Relaxed structures: Sr2CdSb2

Films of Sr2CdSb2 were cut with (010) or (110) faces. Each has the bulk's composition, and bare surfaces. Indices refer to the conventional cell of the ordered crystal (Cmc21). The in-plane lattice was held at the bulk's, and all atoms relaxed.

The (010) surface of Sr2CdSb2 (Cmc21), 8.8 Å film, relaxed in HSE06:
10
Lattice="7.9707 0 0 0 4.7688 0 0 0 20.1895" pbc="T T F"
Sr 5.172 2.384 6.767
Sb 1.971 2.384 6.906
Cd 2.71 0 8.253
Sb 5.724 0 8.871
Sr 0.065 2.384 9.56
Sr 4.051 2.384 10.63
Sb 1.739 0 11.319
Cd 6.696 0 11.936
Sb 5.956 2.384 13.283
Sr 1.187 2.384 13.422

The (010) surface of Sr2CdSb2 (Cmc21), 8.8 Å film, relaxed in PBEsol:
10
Lattice="7.7799 0 0 0 4.7337 0 0 0 20.1895" pbc="T T F"
Sr 5.081 2.367 6.794
Sb 1.895 2.367 6.935
Cd 2.635 0 8.293
Sb 5.598 0 8.886
Sr 0.061 2.367 9.592
Sr 3.951 2.367 10.597
Sb 1.708 0 11.304
Cd 6.525 0 11.896
Sb 5.785 2.367 13.254
Sr 1.191 2.367 13.396

The (010) surface of Sr2CdSb2 (Cmc21), 8.8 Å film, relaxed in r2SCAN:
10
Lattice="7.9645 0 0 0 4.7699 0 0 0 20.1895" pbc="T T F"
Sr 5.174 2.385 6.759
Sb 1.963 2.385 6.904
Cd 2.709 0 8.251
Sb 5.721 0 8.867
Sr 0.064 2.385 9.563
Sr 4.046 2.385 10.626
Sb 1.739 0 11.322
Cd 6.691 0 11.938
Sb 5.945 2.385 13.285
Sr 1.192 2.385 13.431

The (110) surface of Sr2CdSb2 (Cmc21), 9.1 Å film, relaxed in HSE06:
20
Lattice="7.9707 0 0 0 9.2805 0 0 0 21.908" pbc="T T F"
Sr 4.126 8.865 6.659
Sb 5.908 6.318 7.001
Sr 1.042 5.903 7.656
Sb 5.674 1.864 8.255
Cd 2.873 2.212 8.538
Cd 6.713 8.417 8.758
Sb 1.676 8.863 8.849
Sr 5.258 4.816 9.858
Sb 2.01 4.241 10.242
Sr 7.962 1.795 10.697
Sr 3.977 0.684 11.211
Sb 5.995 7.518 11.666
Sr 1.273 6.943 12.05
Sb 5.661 2.896 13.059
Cd 2.728 3.343 13.15
Cd 6.859 0.267 13.37
Sb 1.688 0.614 13.653
Sr 5.027 5.857 14.252
Sb 1.923 5.441 14.907
Sr 0.141 2.895 15.249

The (110) surface of Sr2CdSb2 (Cmc21), 9.1 Å film, relaxed in PBEsol:
20
Lattice="7.7799 0 0 0 9.16 0 0 0 21.908" pbc="T T F"
Sr 4.015 8.768 6.664
Sb 5.722 6.195 7.037
Sr 1.051 5.783 7.669
Sb 5.582 1.848 8.248
Cd 2.793 2.186 8.53
Cd 6.522 8.274 8.79
Sb 1.644 8.715 8.875
Sr 5.168 4.734 9.899
Sb 1.941 4.171 10.275
Sr 7.768 1.711 10.718
Sr 3.878 0.735 11.19
Sb 5.831 7.435 11.633
Sr 1.279 6.872 12.009
Sb 5.534 2.892 13.033
Cd 2.632 3.332 13.118
Cd 6.683 0.26 13.378
Sb 1.692 0.599 13.66
Sr 4.941 5.824 14.239
Sb 1.832 5.411 14.872
Sr 0.125 2.838 15.244

The (110) surface of Sr2CdSb2 (Cmc21), 9.1 Å film, relaxed in r2SCAN:
20
Lattice="7.9645 0 0 0 9.2884 0 0 0 21.908" pbc="T T F"
Sr 4.122 8.887 6.652
Sb 5.895 6.325 7.003
Sr 1.049 5.9 7.645
Sb 5.676 1.869 8.258
Cd 2.875 2.209 8.547
Cd 6.702 8.418 8.762
Sb 1.675 8.864 8.848
Sr 5.257 4.818 9.863
Sb 2.002 4.243 10.244
Sr 7.956 1.785 10.697
Sr 3.974 0.696 11.211
Sb 5.984 7.527 11.664
Sr 1.275 6.951 12.045
Sb 5.658 2.905 13.06
Cd 2.72 3.351 13.146
Cd 6.857 0.271 13.361
Sb 1.694 0.612 13.65
Sr 5.031 5.869 14.263
Sb 1.912 5.444 14.905
Sr 0.139 2.882 15.256
